Relaxed structures from a DFT study of cyclo[CH2CH2CH2CH2CH2] adsorbed on Hf/N-terminated HfN(100)

They can include metastable forms and reference structures, such as a clean host or a free molecule. Learned potentials proposed many of the starting structures, and made any amorphous part.

A slab (C5H10Hf40N40), relaxed in rev-vdW-DF2 with the first 40 atoms held:
95
Lattice="10.1277 0 0 0 10.1277 0 0 0 25" pbc="T T F"
N 0.01 0 6
Hf 5.074 0 6
N 3.048 1.013 6
Hf 8.112 1.013 6
Hf 1.023 2.026 6
N 6.087 2.026 6
Hf 4.061 3.038 6
N 9.125 3.038 6
N 2.035 4.051 6
Hf 7.099 4.051 6
Hf 0.01 5.064 6
N 5.074 5.064 6
Hf 3.048 6.077 6
N 8.112 6.077 6
N 1.023 7.089 6
Hf 6.087 7.089 6
N 4.061 8.102 6
Hf 9.125 8.102 6
Hf 2.035 9.115 6
N 7.099 9.115 6
Hf 0.01 0 8.265
N 5.074 0 8.265
Hf 3.048 1.013 8.265
N 8.112 1.013 8.265
N 1.023 2.026 8.265
Hf 6.087 2.026 8.265
N 4.061 3.038 8.265
Hf 9.125 3.038 8.265
Hf 2.035 4.051 8.265
N 7.099 4.051 8.265
N 0.01 5.064 8.265
Hf 5.074 5.064 8.265
N 3.048 6.077 8.265
Hf 8.112 6.077 8.265
Hf 1.023 7.089 8.265
N 6.087 7.089 8.265
Hf 4.061 8.102 8.265
N 9.125 8.102 8.265
N 2.035 9.115 8.265
Hf 7.099 9.115 8.265
Hf 5.073 0.002 10.535
N 3.048 1.012 10.541
Hf 8.111 1.014 10.533
Hf 1.024 2.024 10.533
N 6.087 2.026 10.542
Hf 4.062 3.036 10.533
Hf 7.098 4.05 10.533
Hf 0.008 5.064 10.53
Hf 3.047 6.076 10.531
Hf 6.087 7.09 10.53
Hf 9.126 8.102 10.53
Hf 2.037 9.115 10.532
N 0.009 0 10.556
N 9.125 3.038 10.556
N 2.035 4.051 10.553
N 5.072 5.064 10.554
N 8.111 6.076 10.557
N 1.023 7.089 10.557
N 4.062 8.102 10.556
N 7.099 9.115 10.556
Hf 0.01 0 12.714
Hf 3.049 1.012 12.707
Hf 6.086 2.024 12.707
Hf 9.124 3.038 12.714
Hf 2.034 4.052 12.712
Hf 5.075 5.065 12.713
Hf 8.112 6.077 12.717
Hf 1.022 7.089 12.717
Hf 4.06 8.101 12.716
Hf 7.1 9.114 12.715
N 4.06 3.039 12.843
N 8.113 1.012 12.853
N 1.022 2.026 12.853
N 7.098 4.051 12.854
N 0.01 5.063 12.851
N 3.048 6.076 12.853
N 6.086 7.089 12.851
N 9.124 8.102 12.85
N 2.035 9.114 12.852
N 5.074 10.127 12.852
H 5.762 1.923 15.14
H 3.188 1.079 15.158
H 2.662 3.359 15.581
H 4.92 4.105 15.63
C 3.281 1.353 16.233
C 5.564 2.087 16.223
H 4.99 10.084 16.334
C 3.236 2.884 16.396
C 4.715 3.355 16.415
H 2.459 0.831 16.742
C 4.675 0.941 16.714
H 6.548 2.135 16.71
H 2.729 3.155 17.334
H 4.958 3.833 17.375
H 4.694 0.898 17.816

A slab (C5H10Hf40N40), relaxed in rev-vdW-DF2 with the first 40 atoms held:
95
Lattice="10.1277 0 0 0 10.1277 0 0 0 25" pbc="T T F"
N 0.01 0 6
Hf 5.074 0 6
N 3.048 1.013 6
Hf 8.112 1.013 6
Hf 1.023 2.026 6
N 6.087 2.026 6
Hf 4.061 3.038 6
N 9.125 3.038 6
N 2.035 4.051 6
Hf 7.099 4.051 6
Hf 0.01 5.064 6
N 5.074 5.064 6
Hf 3.048 6.077 6
N 8.112 6.077 6
N 1.023 7.089 6
Hf 6.087 7.089 6
N 4.061 8.102 6
Hf 9.125 8.102 6
Hf 2.035 9.115 6
N 7.099 9.115 6
Hf 0.01 0 8.265
N 5.074 0 8.265
Hf 3.048 1.013 8.265
N 8.112 1.013 8.265
N 1.023 2.026 8.265
Hf 6.087 2.026 8.265
N 4.061 3.038 8.265
Hf 9.125 3.038 8.265
Hf 2.035 4.051 8.265
N 7.099 4.051 8.265
N 0.01 5.064 8.265
Hf 5.074 5.064 8.265
N 3.048 6.077 8.265
Hf 8.112 6.077 8.265
Hf 1.023 7.089 8.265
N 6.087 7.089 8.265
Hf 4.061 8.102 8.265
N 9.125 8.102 8.265
N 2.035 9.115 8.265
Hf 7.099 9.115 8.265
N 0.011 0 10.541
Hf 8.116 1.008 10.534
Hf 1.02 2.021 10.535
Hf 4.058 3.039 10.529
Hf 7.097 4.05 10.528
Hf 0.011 5.064 10.528
Hf 3.051 6.077 10.529
Hf 6.088 7.089 10.533
Hf 9.126 8.108 10.533
Hf 2.032 9.118 10.536
N 7.098 9.114 10.546
Hf 5.075 10.126 10.533
N 3.049 1.013 10.555
N 6.088 2.024 10.556
N 9.123 3.038 10.555
N 2.034 4.05 10.557
N 5.074 5.064 10.557
N 8.114 6.078 10.558
N 1.022 7.09 10.556
N 4.06 8.103 10.557
Hf 0.008 0 12.718
Hf 3.049 1.013 12.715
Hf 6.085 2.029 12.713
Hf 9.125 3.043 12.712
Hf 2.035 4.051 12.717
Hf 5.073 5.064 12.717
Hf 8.111 6.072 12.715
Hf 1.025 7.083 12.713
Hf 4.062 8.101 12.716
Hf 7.102 9.117 12.71
N 8.109 1.014 12.839
N 4.062 3.038 12.849
N 7.099 4.052 12.849
N 0.01 5.063 12.848
N 3.048 6.076 12.85
N 9.124 8.098 12.831
N 5.074 0.001 12.855
N 1.022 2.027 12.855
N 6.087 7.089 12.853
N 2.038 9.113 12.854
H 10.059 9.243 14.996
H 7.833 8.778 15.233
H 9.742 0.864 15.34
C 9.61 9.963 15.716
H 7.446 0.311 15.765
C 8.121 9.588 15.937
H 1.246 9.49 16.961
C 0.182 9.745 17.073
H 9.707 7.668 17.25
C 8.034 9.051 17.385
H 7.308 8.231 17.487
H 0.121 0.536 17.68
C 9.472 8.638 17.723
H 7.715 9.859 18.063
H 9.651 8.534 18.803

A slab (C5H10Hf40N40), relaxed in rev-vdW-DF2 with the first 40 atoms held:
95
Lattice="10.1277 0 0 0 10.1277 0 0 0 25" pbc="T T F"
N 0.01 0 6
Hf 5.074 0 6
N 3.048 1.013 6
Hf 8.112 1.013 6
Hf 1.023 2.026 6
N 6.087 2.026 6
Hf 4.061 3.038 6
N 9.125 3.038 6
N 2.035 4.051 6
Hf 7.099 4.051 6
Hf 0.01 5.064 6
N 5.074 5.064 6
Hf 3.048 6.077 6
N 8.112 6.077 6
N 1.023 7.089 6
Hf 6.087 7.089 6
N 4.061 8.102 6
Hf 9.125 8.102 6
Hf 2.035 9.115 6
N 7.099 9.115 6
Hf 0.01 0 8.265
N 5.074 0 8.265
Hf 3.048 1.013 8.265
N 8.112 1.013 8.265
N 1.023 2.026 8.265
Hf 6.087 2.026 8.265
N 4.061 3.038 8.265
Hf 9.125 3.038 8.265
Hf 2.035 4.051 8.265
N 7.099 4.051 8.265
N 0.01 5.064 8.265
Hf 5.074 5.064 8.265
N 3.048 6.077 8.265
Hf 8.112 6.077 8.265
Hf 1.023 7.089 8.265
N 6.087 7.089 8.265
Hf 4.061 8.102 8.265
N 9.125 8.102 8.265
N 2.035 9.115 8.265
Hf 7.099 9.115 8.265
Hf 8.113 1.015 10.53
Hf 1.022 2.024 10.53
Hf 4.062 3.04 10.533
Hf 7.099 4.053 10.533
Hf 0.011 5.063 10.53
N 5.074 5.063 10.541
Hf 3.05 6.077 10.535
Hf 6.084 7.089 10.533
N 4.061 8.103 10.542
Hf 9.125 8.103 10.531
Hf 2.036 9.113 10.532
Hf 5.073 10.126 10.533
N 0.01 0 10.557
N 3.048 1.013 10.556
N 6.086 2.025 10.556
N 9.125 3.039 10.557
N 2.035 4.051 10.556
N 8.112 6.078 10.554
N 1.022 7.088 10.556
N 7.099 9.115 10.553
Hf 0.009 0 12.717
Hf 3.048 1.012 12.714
Hf 6.087 2.026 12.714
Hf 9.125 3.038 12.717
Hf 2.034 4.05 12.715
Hf 5.073 5.064 12.707
Hf 8.114 6.076 12.713
Hf 1.021 7.09 12.716
Hf 4.061 8.101 12.707
Hf 7.101 9.116 12.713
N 6.087 7.09 12.843
N 5.074 0 12.854
N 8.112 1.013 12.851
N 1.023 2.026 12.85
N 4.06 3.037 12.852
N 7.099 4.052 12.854
N 0.01 5.064 12.851
N 3.047 6.076 12.852
N 9.124 8.102 12.853
N 2.034 9.115 12.852
H 4.991 5.308 15.14
H 4.147 7.882 15.154
H 7.162 6.172 15.623
H 6.418 8.431 15.605
C 5.151 5.514 16.222
C 4.409 7.795 16.232
H 3.018 6.08 16.324
C 6.417 6.369 16.413
C 5.938 7.845 16.409
H 5.203 4.532 16.711
C 4 6.398 16.709
H 3.879 8.614 16.736
H 6.902 6.119 17.369
H 6.197 8.342 17.355
H 3.952 6.377 17.811

A slab (C5H10Hf40N40), relaxed in rev-vdW-DF2 with the first 40 atoms held:
95
Lattice="10.1277 0 0 0 10.1277 0 0 0 25" pbc="T T F"
N 0.01 0 6
Hf 5.074 0 6
N 3.048 1.013 6
Hf 8.112 1.013 6
Hf 1.023 2.026 6
N 6.087 2.026 6
Hf 4.061 3.038 6
N 9.125 3.038 6
N 2.035 4.051 6
Hf 7.099 4.051 6
Hf 0.01 5.064 6
N 5.074 5.064 6
Hf 3.048 6.077 6
N 8.112 6.077 6
N 1.023 7.089 6
Hf 6.087 7.089 6
N 4.061 8.102 6
Hf 9.125 8.102 6
Hf 2.035 9.115 6
N 7.099 9.115 6
Hf 0.01 0 8.265
N 5.074 0 8.265
Hf 3.048 1.013 8.265
N 8.112 1.013 8.265
N 1.023 2.026 8.265
Hf 6.087 2.026 8.265
N 4.061 3.038 8.265
Hf 9.125 3.038 8.265
Hf 2.035 4.051 8.265
N 7.099 4.051 8.265
N 0.01 5.064 8.265
Hf 5.074 5.064 8.265
N 3.048 6.077 8.265
Hf 8.112 6.077 8.265
Hf 1.023 7.089 8.265
N 6.087 7.089 8.265
Hf 4.061 8.102 8.265
N 9.125 8.102 8.265
N 2.035 9.115 8.265
Hf 7.099 9.115 8.265
Hf 5.073 0.001 10.532
N 3.049 1.012 10.542
Hf 8.112 1.012 10.531
Hf 1.025 2.026 10.533
Hf 4.059 3.038 10.535
N 2.035 4.051 10.542
Hf 7.098 4.052 10.531
Hf 0.01 5.062 10.533
Hf 3.047 6.075 10.533
Hf 6.087 7.09 10.53
Hf 9.124 8.1 10.53
Hf 2.036 9.116 10.533
N 0.01 0 10.552
N 6.087 2.026 10.556
N 9.124 3.037 10.553
N 5.074 5.064 10.556
N 8.112 6.076 10.557
N 1.023 7.09 10.556
N 4.061 8.102 10.556
N 7.099 9.115 10.557
Hf 3.048 1.013 12.707
Hf 6.087 2.025 12.716
Hf 9.123 3.039 12.712
Hf 2.036 4.051 12.707
Hf 5.074 5.064 12.716
Hf 8.111 6.077 12.717
Hf 1.022 7.089 12.714
Hf 4.061 8.102 12.715
Hf 7.099 9.114 12.717
Hf 0.008 10.126 12.711
N 1.021 2.024 12.84
N 5.074 -0.001 12.853
N 8.112 1.013 12.853
N 4.061 3.038 12.854
N 7.099 4.051 12.851
N 0.009 5.063 12.853
N 3.048 6.078 12.853
N 6.086 7.089 12.85
N 9.125 8.102 12.851
N 2.034 9.115 12.853
H 2.844 1.169 15.167
H 1.999 3.741 15.16
H 0.562 0.608 15.534
H 9.944 2.868 15.548
C 2.547 1.242 16.237
C 1.803 3.521 16.232
C 1.013 1.187 16.36
C 0.532 2.663 16.365
H 3.931 2.955 16.407
H 3.059 0.415 16.748
C 2.936 2.631 16.75
H 1.731 4.496 16.735
H 0.721 0.678 17.29
H 0.007 2.899 17.302
H 2.942 2.636 17.853

A slab (C5H10Hf40N40), relaxed in rev-vdW-DF2 with the first 40 atoms held:
95
Lattice="10.1277 0 0 0 10.1277 0 0 0 25" pbc="T T F"
N 0.01 0 6
Hf 5.074 0 6
N 3.048 1.013 6
Hf 8.112 1.013 6
Hf 1.023 2.026 6
N 6.087 2.026 6
Hf 4.061 3.038 6
N 9.125 3.038 6
N 2.035 4.051 6
Hf 7.099 4.051 6
Hf 0.01 5.064 6
N 5.074 5.064 6
Hf 3.048 6.077 6
N 8.112 6.077 6
N 1.023 7.089 6
Hf 6.087 7.089 6
N 4.061 8.102 6
Hf 9.125 8.102 6
Hf 2.035 9.115 6
N 7.099 9.115 6
Hf 0.01 0 8.265
N 5.074 0 8.265
Hf 3.048 1.013 8.265
N 8.112 1.013 8.265
N 1.023 2.026 8.265
Hf 6.087 2.026 8.265
N 4.061 3.038 8.265
Hf 9.125 3.038 8.265
Hf 2.035 4.051 8.265
N 7.099 4.051 8.265
N 0.01 5.064 8.265
Hf 5.074 5.064 8.265
N 3.048 6.077 8.265
Hf 8.112 6.077 8.265
Hf 1.023 7.089 8.265
N 6.087 7.089 8.265
Hf 4.061 8.102 8.265
N 9.125 8.102 8.265
N 2.035 9.115 8.265
Hf 7.099 9.115 8.265
N 0.011 -0.001 10.542
Hf 5.075 -0.001 10.53
Hf 8.114 1.013 10.535
Hf 1.021 2.025 10.533
Hf 4.061 3.039 10.531
N 9.125 3.039 10.543
Hf 7.1 4.05 10.532
Hf 0.009 5.062 10.533
Hf 3.049 6.078 10.53
Hf 6.087 7.088 10.53
Hf 9.126 8.103 10.533
Hf 2.035 9.116 10.533
N 3.049 1.014 10.553
N 6.087 2.025 10.556
N 2.036 4.051 10.553
N 5.074 5.064 10.557
N 8.113 6.077 10.556
N 1.023 7.089 10.556
N 4.061 8.103 10.557
N 7.1 9.115 10.556
Hf 0.009 0 12.707
Hf 3.05 1.012 12.712
Hf 6.086 2.026 12.716
Hf 9.125 3.038 12.707
Hf 2.037 4.052 12.712
Hf 5.074 5.064 12.717
Hf 8.112 6.076 12.715
Hf 1.023 7.089 12.714
Hf 4.062 8.102 12.717
Hf 7.099 9.114 12.716
N 1.024 2.026 12.841
N 5.074 0 12.851
N 8.112 1.012 12.854
N 4.061 3.038 12.853
N 7.099 4.051 12.853
N 0.011 5.064 12.854
N 3.049 6.077 12.851
N 6.087 7.09 12.85
N 9.125 8.101 12.853
N 2.036 9.116 12.853
H 0.03 0.211 15.158
H 9.335 2.792 15.161
H 2.208 1.089 15.555
H 1.484 3.356 15.57
C 0.219 0.437 16.231
C 9.614 2.72 16.236
H 8.219 1.012 16.384
C 1.493 1.29 16.373
C 1.018 2.768 16.381
C 9.212 1.331 16.739
H 9.097 3.548 16.741
H 0.283 9.59 16.735
H 2.015 1.043 17.309
H 1.297 3.262 17.324
H 9.193 1.322 17.842
